Relaxed structures from a DFT study of the etch step (*O)2Si(OH)2 + HF(g) → (*O)SiF(OH)2 + *OH (HF breaking the Si-O back bond) on amorphous SiO2 with 4.1 OH per nm²

They can include metastable forms and reference structures, such as a clean host or a free molecule. Learned potentials proposed many of the starting structures, and made any amorphous part.

A slab (FH13O60Si29), relaxed in r2SCAN+rVV10 with the first 34 atoms held:
103
Lattice="12.0481 0 0 -0.1842 12.0409 0 0 0 25" pbc="T T F"
H 6.495 8.504 6
H 1.397 2.37 6.221
H 5.891 4.253 6.189
H 11.44 11.547 6.235
O 0.269 11.591 6.618
O 0.771 2.226 6.933
O 8.161 3.645 7.092
H 10.633 4.226 7.212
Si 6.606 3.958 7.436
Si 6.571 8.685 7.449
Si 0.771 0.764 7.654
O 7.192 10.182 7.744
H 2.94 4.14 7.884
Si 9.444 3.98 8.027
O 5.941 2.668 8.148
O 7.549 7.546 8.092
O 5.076 8.57 8.086
O 2.237 0.405 8.21
O 6.488 5.182 8.481
O 9.145 0.083 8.704
O 11.695 0.874 8.784
O 9.067 5.368 8.81
O 3.884 10.753 8.875
O 9.703 2.679 8.951
Si 7.654 6.183 8.968
Si 7.948 10.878 9.001
Si 3.326 0.06 9.347
Si 10.2 1.178 9.301
Si 4.285 9.267 9.312
O 8.806 9.659 9.647
O 2.968 8.441 9.835
O 6.863 11.426 10.101
O 5.329 9.28 10.562
O 2.308 11.819 10.685
Si 3.015 4.296 9.33
O 3.029 5.893 9.459
O 4.471 1.161 9.657
Si 5.362 2.512 9.663
O 4.38 3.741 9.99
O 1.8 3.609 10.158
O 7.309 6.462 10.516
Si 2.861 7.021 10.57
O 6.535 2.61 10.785
O 10.348 1.096 10.901
Si 9.177 9.477 11.223
O 1.414 6.79 11.269
O 10.652 10.026 11.505
O 11.726 3.279 11.555
O 4.136 7.035 11.585
Si 1.293 3.317 11.671
O 9.004 7.967 11.747
Si 7.094 11.506 11.704
O 9.036 3.173 11.752
Si 10.447 2.363 11.919
Si 4.98 8.395 11.922
Si 7.603 2.442 11.993
Si 7.671 7.062 11.964
Si 1.998 0.289 12.134
O 7.963 0.867 12.054
O 8.139 10.35 12.114
O 1.955 1.924 12.213
O 0.313 11.815 12.354
O 6.416 7.95 12.52
O 1.687 4.58 12.65
Si 1.17 6.129 12.731
O 5.84 11.365 12.718
Si 11.403 10.614 12.808
O 4.008 9.259 12.879
O 7.993 5.903 13.02
O 11.701 6.16 13.318
O 0.22 9.358 13.346
O 2.74 11.61 13.255
O 10.732 1.812 13.4
O 7.064 2.799 13.476
O 1.931 7.185 13.723
O 10.34 11.252 13.877
Si 3.361 10.28 13.96
Si 1.137 8.48 14.354
H 7.907 10.312 14.351
Si 5.906 11.364 14.367
Si 10.265 0.718 14.489
O 9.302 4.173 14.524
Si 8.571 5.622 14.504
O 8.726 1.05 14.841
O 6.216 0.804 14.94
Si 7.359 1.955 14.859
Si 11.271 6.516 14.867
O 9.682 6.768 14.882
O 2.272 9.496 14.879
O 7.087 10.33 14.862
O 4.54 10.752 14.943
H 10.069 4.106 15.11
O 0.081 7.803 15.394
H 6.611 8.901 15.387
O 7.382 5.594 15.6
H 6.879 6.417 15.73
F 6.254 8.064 15.692
O 11.181 0.812 15.819
O 11.543 5.229 15.839
H 7.192 3.829 16.085
H 0.389 5.039 16.13
O 7.234 2.862 16.167
H 10.821 1.269 16.58

A slab (FH13O60Si29), relaxed in r2SCAN+rVV10 with the first 34 atoms held:
103
Lattice="12.0481 0 0 -0.1842 12.0409 0 0 0 25" pbc="T T F"
H 6.495 8.504 6
H 1.397 2.37 6.221
H 5.891 4.253 6.189
H 11.44 11.547 6.235
O 0.269 11.591 6.618
O 0.771 2.226 6.933
O 8.161 3.645 7.092
H 10.633 4.226 7.212
Si 6.606 3.958 7.436
Si 6.571 8.685 7.449
Si 0.771 0.764 7.654
O 7.192 10.182 7.744
H 2.94 4.14 7.884
Si 9.444 3.98 8.027
O 5.941 2.668 8.148
O 7.549 7.546 8.092
O 5.076 8.57 8.086
O 2.237 0.405 8.21
O 6.488 5.182 8.481
O 9.145 0.083 8.704
O 11.695 0.874 8.784
O 9.067 5.368 8.81
O 3.884 10.753 8.875
O 9.703 2.679 8.951
Si 7.654 6.183 8.968
Si 7.948 10.878 9.001
Si 3.326 0.06 9.347
Si 10.2 1.178 9.301
Si 4.285 9.267 9.312
O 8.806 9.659 9.647
O 2.968 8.441 9.835
O 6.863 11.426 10.101
O 5.329 9.28 10.562
O 2.308 11.819 10.685
Si 3.017 4.294 9.329
O 3.025 5.892 9.452
O 4.472 1.163 9.661
Si 5.367 2.513 9.667
O 4.383 3.743 9.989
O 1.805 3.602 10.155
O 7.314 6.415 10.539
Si 2.855 7.017 10.565
O 6.54 2.632 10.793
O 10.346 1.094 10.904
Si 9.206 9.471 11.211
O 1.409 6.775 11.264
O 11.727 3.276 11.55
O 10.698 9.976 11.49
O 4.134 7.03 11.577
Si 1.295 3.308 11.667
O 9.002 7.952 11.708
Si 7.114 11.477 11.712
O 9.047 3.172 11.798
Si 10.458 2.351 11.931
Si 4.952 8.408 11.909
O 7.943 0.862 12.038
Si 7.604 2.436 12.004
Si 7.646 7.1 11.956
Si 2.006 0.281 12.138
O 8.187 10.351 12.092
O 1.947 1.914 12.213
O 0.338 11.768 12.356
O 6.401 8.011 12.491
O 1.695 4.567 12.648
Si 1.186 6.117 12.733
O 3.957 9.259 12.847
Si 11.417 10.575 12.809
O 5.885 11.282 12.754
O 7.915 6.081 13.188
O 11.72 6.126 13.34
O 2.762 11.628 13.267
O 10.755 1.825 13.418
O 0.212 9.311 13.379
O 7.088 2.784 13.499
O 1.964 7.176 13.701
O 10.357 11.239 13.844
Si 3.36 10.282 13.954
Si 1.169 8.452 14.366
Si 5.947 11.295 14.404
Si 10.286 0.69 14.479
Si 8.266 6.488 14.717
O 9.727 7.19 14.75
O 8.73 1.008 14.766
Si 11.215 6.588 14.83
Si 7.364 1.885 14.853
H 7.14 9.425 14.853
O 2.28 9.494 14.882
O 4.56 10.68 14.938
O 6.218 0.748 14.955
O 7.183 10.392 14.971
O 7.145 7.552 15.25
O 0.172 7.724 15.428
O 8.313 5.207 15.717
O 11.2 0.91 15.795
H 11.754 4.601 15.82
O 11.087 5.292 15.816
H 9.222 4.97 15.975
H 8.425 10.716 15.96
H 7.496 3.739 16.055
O 7.266 2.8 16.158
H 7.011 7.567 16.202
H 10.962 0.325 16.522
F 9.166 10.826 16.55

A slab (FH13O60Si29), relaxed in r2SCAN+rVV10 with the first 34 atoms held:
103
Lattice="12.0481 0 0 -0.1842 12.0409 0 0 0 25" pbc="T T F"
H 6.495 8.504 6
H 1.397 2.37 6.221
H 5.891 4.253 6.189
H 11.44 11.547 6.235
O 0.269 11.591 6.618
O 0.771 2.226 6.933
O 8.161 3.645 7.092
H 10.633 4.226 7.212
Si 6.606 3.958 7.436
Si 6.571 8.685 7.449
Si 0.771 0.764 7.654
O 7.192 10.182 7.744
H 2.94 4.14 7.884
Si 9.444 3.98 8.027
O 5.941 2.668 8.148
O 7.549 7.546 8.092
O 5.076 8.57 8.086
O 2.237 0.405 8.21
O 6.488 5.182 8.481
O 9.145 0.083 8.704
O 11.695 0.874 8.784
O 9.067 5.368 8.81
O 3.884 10.753 8.875
O 9.703 2.679 8.951
Si 7.654 6.183 8.968
Si 7.948 10.878 9.001
Si 3.326 0.06 9.347
Si 10.2 1.178 9.301
Si 4.285 9.267 9.312
O 8.806 9.659 9.647
O 2.968 8.441 9.835
O 6.863 11.426 10.101
O 5.329 9.28 10.562
O 2.308 11.819 10.685
Si 3.014 4.297 9.329
O 3.017 5.894 9.457
O 4.47 1.165 9.659
Si 5.365 2.514 9.67
O 4.38 3.745 9.987
O 1.8 3.609 10.158
O 7.327 6.417 10.54
Si 2.852 7.021 10.57
O 6.521 2.626 10.816
O 10.349 1.096 10.903
Si 9.207 9.473 11.208
O 1.402 6.786 11.268
O 11.718 3.28 11.547
O 10.703 9.981 11.464
O 4.129 7.031 11.581
Si 1.285 3.315 11.666
O 9.012 7.959 11.711
Si 7.114 11.478 11.713
O 9.033 3.182 11.771
Si 10.442 2.364 11.916
Si 4.958 8.405 11.912
O 7.96 0.859 12.031
Si 7.604 2.429 12.012
Si 7.662 7.094 11.963
Si 2.008 0.29 12.135
O 8.195 10.358 12.093
O 1.943 1.924 12.212
O 0.336 11.785 12.345
O 6.404 7.994 12.489
O 1.663 4.576 12.654
Si 1.161 6.127 12.732
O 3.959 9.26 12.845
Si 11.43 10.575 12.778
O 5.884 11.298 12.751
O 7.968 6.079 13.184
O 11.687 6.158 13.333
O 2.755 11.632 13.263
O 10.709 1.846 13.414
O 0.218 9.31 13.351
O 7.139 2.749 13.53
O 1.945 7.17 13.713
O 10.369 11.229 13.82
Si 3.36 10.286 13.948
Si 1.165 8.461 14.358
Si 5.953 11.268 14.407
Si 10.306 0.677 14.454
Si 8.219 6.486 14.744
O 8.749 0.902 14.808
Si 11.201 6.605 14.832
O 9.704 7.232 14.821
Si 7.402 1.837 14.879
O 2.271 9.504 14.873
O 7.071 10.215 14.921
O 4.548 10.693 14.934
O 6.239 0.721 14.97
H 7 8.38 15.128
H 7.976 10.453 15.156
O 7.113 7.444 15.374
O 0.143 7.76 15.419
O 8.333 5.142 15.646
H 9.635 8.788 15.634
O 11.265 0.896 15.74
H 11.781 4.631 15.815
O 11.1 5.308 15.812
H 9.236 4.947 15.944
F 9.53 9.629 16.047
H 7.539 3.697 16.067
O 7.357 2.747 16.187
H 11.247 0.232 16.433

A slab (FH13O60Si29), relaxed in r2SCAN+rVV10 with the first 34 atoms held:
103
Lattice="12.0481 0 0 -0.1842 12.0409 0 0 0 25" pbc="T T F"
H 6.495 8.504 6
H 1.397 2.37 6.221
H 5.891 4.253 6.189
H 11.44 11.547 6.235
O 0.269 11.591 6.618
O 0.771 2.226 6.933
O 8.161 3.645 7.092
H 10.633 4.226 7.212
Si 6.606 3.958 7.436
Si 6.571 8.685 7.449
Si 0.771 0.764 7.654
O 7.192 10.182 7.744
H 2.94 4.14 7.884
Si 9.444 3.98 8.027
O 5.941 2.668 8.148
O 7.549 7.546 8.092
O 5.076 8.57 8.086
O 2.237 0.405 8.21
O 6.488 5.182 8.481
O 9.145 0.083 8.704
O 11.695 0.874 8.784
O 9.067 5.368 8.81
O 3.884 10.753 8.875
O 9.703 2.679 8.951
Si 7.654 6.183 8.968
Si 7.948 10.878 9.001
Si 3.326 0.06 9.347
Si 10.2 1.178 9.301
Si 4.285 9.267 9.312
O 8.806 9.659 9.647
O 2.968 8.441 9.835
O 6.863 11.426 10.101
O 5.329 9.28 10.562
O 2.308 11.819 10.685
Si 3.023 4.3 9.332
O 3.033 5.895 9.466
O 4.477 1.16 9.662
Si 5.368 2.512 9.665
O 4.391 3.743 9.993
O 1.812 3.604 10.157
O 7.308 6.461 10.517
Si 2.854 7.023 10.579
O 6.559 2.619 10.782
O 10.336 1.073 10.9
Si 9.187 9.478 11.221
O 1.41 6.785 11.276
O 11.741 3.246 11.544
O 10.66 10.029 11.499
O 4.134 7.039 11.588
Si 1.312 3.317 11.674
O 9.004 7.967 11.736
Si 7.094 11.495 11.704
O 9.07 3.16 11.844
Si 10.487 2.316 11.924
Si 4.969 8.404 11.925
O 7.971 0.857 12.044
Si 7.604 2.424 12.005
Si 7.659 7.085 11.959
Si 2.003 0.29 12.137
O 8.145 10.347 12.113
O 1.974 1.924 12.214
O 0.31 11.83 12.346
O 6.412 7.978 12.516
O 1.679 4.582 12.647
Si 1.158 6.131 12.748
O 5.846 11.368 12.723
Si 11.417 10.612 12.804
O 3.998 9.27 12.875
O 7.957 5.941 13.038
O 11.685 6.165 13.319
O 0.249 9.369 13.33
O 2.737 11.61 13.261
O 10.751 1.803 13.418
O 7.082 2.786 13.49
H 9.352 3.876 13.625
O 1.927 7.192 13.723
O 10.347 11.244 13.871
Si 3.353 10.28 13.969
H 7.907 10.292 14.334
Si 1.135 8.48 14.364
Si 5.91 11.352 14.374
Si 10.28 0.697 14.507
O 9.352 4.268 14.509
Si 8.569 5.7 14.519
O 8.74 1.05 14.833
Si 7.364 1.937 14.881
Si 11.267 6.521 14.887
O 9.675 6.845 14.866
O 2.271 9.497 14.889
O 7.097 10.326 14.86
O 4.542 10.746 14.945
O 6.223 0.791 14.953
O 0.062 7.828 15.387
H 6.642 8.896 15.42
H 11.176 4.496 15.704
O 7.432 5.597 15.658
F 6.297 8.054 15.72
O 11.196 0.759 15.832
O 11.665 5.308 15.877
H 6.933 6.408 15.854
H 7.236 3.827 16.102
O 7.26 2.858 16.176
H 10.929 1.318 16.563

A slab (FH13O60Si29), relaxed in r2SCAN+rVV10 with the first 34 atoms held:
103
Lattice="12.0481 0 0 -0.1842 12.0409 0 0 0 25" pbc="T T F"
H 6.495 8.504 6
H 1.397 2.37 6.221
H 5.891 4.253 6.189
H 11.44 11.547 6.235
O 0.269 11.591 6.618
O 0.771 2.226 6.933
O 8.161 3.645 7.092
H 10.633 4.226 7.212
Si 6.606 3.958 7.436
Si 6.571 8.685 7.449
Si 0.771 0.764 7.654
O 7.192 10.182 7.744
H 2.94 4.14 7.884
Si 9.444 3.98 8.027
O 5.941 2.668 8.148
O 7.549 7.546 8.092
O 5.076 8.57 8.086
O 2.237 0.405 8.21
O 6.488 5.182 8.481
O 9.145 0.083 8.704
O 11.695 0.874 8.784
O 9.067 5.368 8.81
O 3.884 10.753 8.875
O 9.703 2.679 8.951
Si 7.654 6.183 8.968
Si 7.948 10.878 9.001
Si 3.326 0.06 9.347
Si 10.2 1.178 9.301
Si 4.285 9.267 9.312
O 8.806 9.659 9.647
O 2.968 8.441 9.835
O 6.863 11.426 10.101
O 5.329 9.28 10.562
O 2.308 11.819 10.685
Si 3.011 4.298 9.334
O 3.002 5.895 9.467
O 4.471 1.166 9.661
Si 5.367 2.517 9.674
O 4.384 3.75 9.985
O 1.807 3.606 10.172
O 7.274 6.431 10.52
Si 2.842 7.023 10.579
O 6.517 2.628 10.832
O 10.344 1.083 10.901
Si 9.194 9.447 11.216
O 1.404 6.796 11.297
O 11.709 3.275 11.536
O 10.694 9.919 11.516
O 4.128 7.036 11.582
Si 1.274 3.318 11.677
O 8.963 7.929 11.691
Si 7.115 11.488 11.701
O 9.041 3.175 11.777
Si 10.446 2.35 11.913
Si 4.942 8.414 11.91
O 7.961 0.862 12.037
Si 7.608 2.435 12.026
Si 7.615 7.078 11.952
Si 1.997 0.282 12.138
O 8.19 10.359 12.1
O 1.917 1.915 12.219
O 0.331 11.749 12.345
O 6.384 8.01 12.515
O 1.628 4.58 12.67
O 5.865 11.322 12.713
Si 1.162 6.144 12.77
O 3.951 9.278 12.839
Si 11.455 10.521 12.808
O 7.793 5.982 13.124
O 2.755 11.641 13.276
O 10.734 1.803 13.397
O 11.696 6.237 13.373
O 0.309 9.297 13.359
O 7.18 2.755 13.559
O 2.005 7.159 13.733
O 10.403 11.172 13.879
Si 3.379 10.303 13.957
Si 1.243 8.452 14.391
H 8.015 10.386 14.436
Si 5.966 11.285 14.364
Si 10.337 0.651 14.454
O 9.84 7.804 14.477
F 5.709 5.565 14.634
Si 7.198 6.066 14.64
O 8.771 0.852 14.777
Si 11.102 6.871 14.77
O 7.14 10.252 14.823
O 6.25 0.727 14.946
Si 7.445 1.811 14.89
O 2.331 9.51 14.913
O 4.59 10.688 14.93
H 9.012 7.805 14.997
H 6.958 8.376 14.959
O 7.326 7.544 15.3
O 0.232 7.778 15.466
O 8.038 5.106 15.626
O 11.289 0.913 15.737
H 8.998 5.263 15.742
O 10.648 5.667 15.782
H 11.281 4.989 16.033
H 7.616 3.618 16.148
O 7.456 2.656 16.237
H 11.255 0.301 16.474

A slab (FH13O60Si29), relaxed in r2SCAN+rVV10 with the first 34 atoms held:
103
Lattice="12.0481 0 0 -0.1842 12.0409 0 0 0 25" pbc="T T F"
H 6.495 8.504 6
H 1.397 2.37 6.221
H 5.891 4.253 6.189
H 11.44 11.547 6.235
O 0.269 11.591 6.618
O 0.771 2.226 6.933
O 8.161 3.645 7.092
H 10.633 4.226 7.212
Si 6.606 3.958 7.436
Si 6.571 8.685 7.449
Si 0.771 0.764 7.654
O 7.192 10.182 7.744
H 2.94 4.14 7.884
Si 9.444 3.98 8.027
O 5.941 2.668 8.148
O 7.549 7.546 8.092
O 5.076 8.57 8.086
O 2.237 0.405 8.21
O 6.488 5.182 8.481
O 9.145 0.083 8.704
O 11.695 0.874 8.784
O 9.067 5.368 8.81
O 3.884 10.753 8.875
O 9.703 2.679 8.951
Si 7.654 6.183 8.968
Si 7.948 10.878 9.001
Si 3.326 0.06 9.347
Si 10.2 1.178 9.301
Si 4.285 9.267 9.312
O 8.806 9.659 9.647
O 2.968 8.441 9.835
O 6.863 11.426 10.101
O 5.329 9.28 10.562
O 2.308 11.819 10.685
Si 3.007 4.298 9.335
O 2.999 5.894 9.47
O 4.472 1.165 9.661
Si 5.365 2.518 9.672
O 4.38 3.749 9.985
O 1.803 3.606 10.175
O 7.272 6.425 10.521
Si 2.842 7.024 10.582
O 6.519 2.633 10.827
O 10.341 1.077 10.9
Si 9.196 9.447 11.216
O 1.405 6.798 11.303
O 11.711 3.262 11.548
O 10.698 9.913 11.516
O 4.129 7.037 11.583
Si 1.275 3.315 11.682
O 8.961 7.927 11.679
Si 7.116 11.488 11.702
O 9.046 3.172 11.779
Si 10.445 2.338 11.921
Si 7.615 7.079 11.95
Si 4.943 8.415 11.91
O 7.956 0.865 12.038
Si 7.608 2.439 12.02
Si 2 0.282 12.138
O 8.195 10.362 12.099
O 1.925 1.914 12.222
O 0.333 11.75 12.34
O 6.386 8.012 12.514
O 1.627 4.578 12.671
O 5.868 11.324 12.717
Si 1.16 6.142 12.774
O 3.956 9.28 12.843
Si 11.463 10.517 12.804
O 7.793 5.99 13.13
O 0.326 9.295 13.348
O 2.756 11.639 13.276
O 10.723 1.781 13.404
O 11.691 6.242 13.366
O 7.173 2.767 13.55
O 2.004 7.152 13.743
O 10.419 11.165 13.879
Si 3.382 10.304 13.959
O 9.841 7.817 14.404
Si 1.251 8.455 14.391
Si 5.963 11.298 14.367
Si 10.321 0.626 14.464
H 8.026 10.43 14.501
Si 7.208 6.097 14.648
F 5.718 5.597 14.659
O 8.755 0.853 14.768
Si 11.1 6.896 14.752
O 7.137 10.273 14.841
O 6.236 0.747 14.942
Si 7.438 1.822 14.877
O 2.342 9.505 14.917
O 4.591 10.696 14.933
H 9.038 7.855 14.959
H 6.976 8.411 14.966
O 7.348 7.576 15.299
O 0.228 7.789 15.464
O 8.044 5.134 15.638
O 11.219 0.738 15.804
H 9 5.296 15.771
O 10.662 5.707 15.795
H 7.624 3.638 16.123
O 7.488 2.673 16.223
H 10.946 1.364 16.476
H 11.256 5.52 16.526

A slab (FH13O60Si29), relaxed in r2SCAN+rVV10 with the first 34 atoms held:
103
Lattice="12.0481 0 0 -0.1842 12.0409 0 0 0 25" pbc="T T F"
H 6.495 8.504 6
H 1.397 2.37 6.221
H 5.891 4.253 6.189
H 11.44 11.547 6.235
O 0.269 11.591 6.618
O 0.771 2.226 6.933
O 8.161 3.645 7.092
H 10.633 4.226 7.212
Si 6.606 3.958 7.436
Si 6.571 8.685 7.449
Si 0.771 0.764 7.654
O 7.192 10.182 7.744
H 2.94 4.14 7.884
Si 9.444 3.98 8.027
O 5.941 2.668 8.148
O 7.549 7.546 8.092
O 5.076 8.57 8.086
O 2.237 0.405 8.21
O 6.488 5.182 8.481
O 9.145 0.083 8.704
O 11.695 0.874 8.784
O 9.067 5.368 8.81
O 3.884 10.753 8.875
O 9.703 2.679 8.951
Si 7.654 6.183 8.968
Si 7.948 10.878 9.001
Si 3.326 0.06 9.347
Si 10.2 1.178 9.301
Si 4.285 9.267 9.312
O 8.806 9.659 9.647
O 2.968 8.441 9.835
O 6.863 11.426 10.101
O 5.329 9.28 10.562
O 2.308 11.819 10.685
Si 3.01 4.3 9.334
O 3.016 5.895 9.463
O 4.472 1.164 9.662
Si 5.365 2.515 9.67
O 4.377 3.742 9.99
O 1.796 3.62 10.172
O 7.305 6.438 10.525
Si 2.853 7.023 10.577
O 6.522 2.632 10.821
O 10.326 1.071 10.902
Si 9.208 9.453 11.207
O 1.408 6.794 11.281
O 11.704 3.25 11.543
O 10.708 9.95 11.476
O 4.137 7.033 11.581
Si 1.269 3.317 11.675
O 9.003 7.936 11.707
Si 7.11 11.458 11.716
O 9.038 3.148 11.823
Si 10.446 2.32 11.933
Si 4.952 8.413 11.913
Si 7.593 2.419 12.025
Si 7.644 7.091 11.959
Si 2.009 0.292 12.135
O 7.925 0.848 12.064
O 8.209 10.354 12.087
O 1.941 1.927 12.216
O 0.335 11.779 12.331
O 6.405 8.019 12.49
O 1.604 4.582 12.672
Si 1.138 6.147 12.747
O 3.946 9.264 12.841
Si 11.455 10.553 12.774
O 5.883 11.253 12.751
O 7.837 5.996 13.128
O 11.654 6.244 13.312
O 0.276 9.304 13.326
O 2.756 11.638 13.269
O 10.759 1.765 13.409
O 7.099 2.766 13.542
O 1.955 7.155 13.735
O 10.413 11.174 13.862
Si 3.369 10.293 13.953
H 5.659 4.347 14.142
Si 1.199 8.463 14.37
Si 5.977 11.238 14.41
Si 10.308 0.626 14.474
O 5.667 5.234 14.517
Si 7.111 5.942 14.588
O 9.676 7.615 14.619
Si 11.076 6.82 14.74
O 8.769 0.955 14.794
H 9.667 8.562 14.787
O 6.249 0.705 14.944
Si 7.399 1.826 14.887
O 2.294 9.509 14.891
O 7.195 10.326 14.947
O 4.563 10.682 14.94
H 7.05 9.371 14.952
F 6.813 7.41 15.125
O 0.145 7.804 15.421
H 11.261 4.748 15.612
O 8.044 5.185 15.667
H 9.005 5.352 15.724
O 10.719 5.537 15.689
O 11.211 0.756 15.811
H 7.587 3.661 16.142
O 7.348 2.712 16.209
H 10.781 1.049 16.616
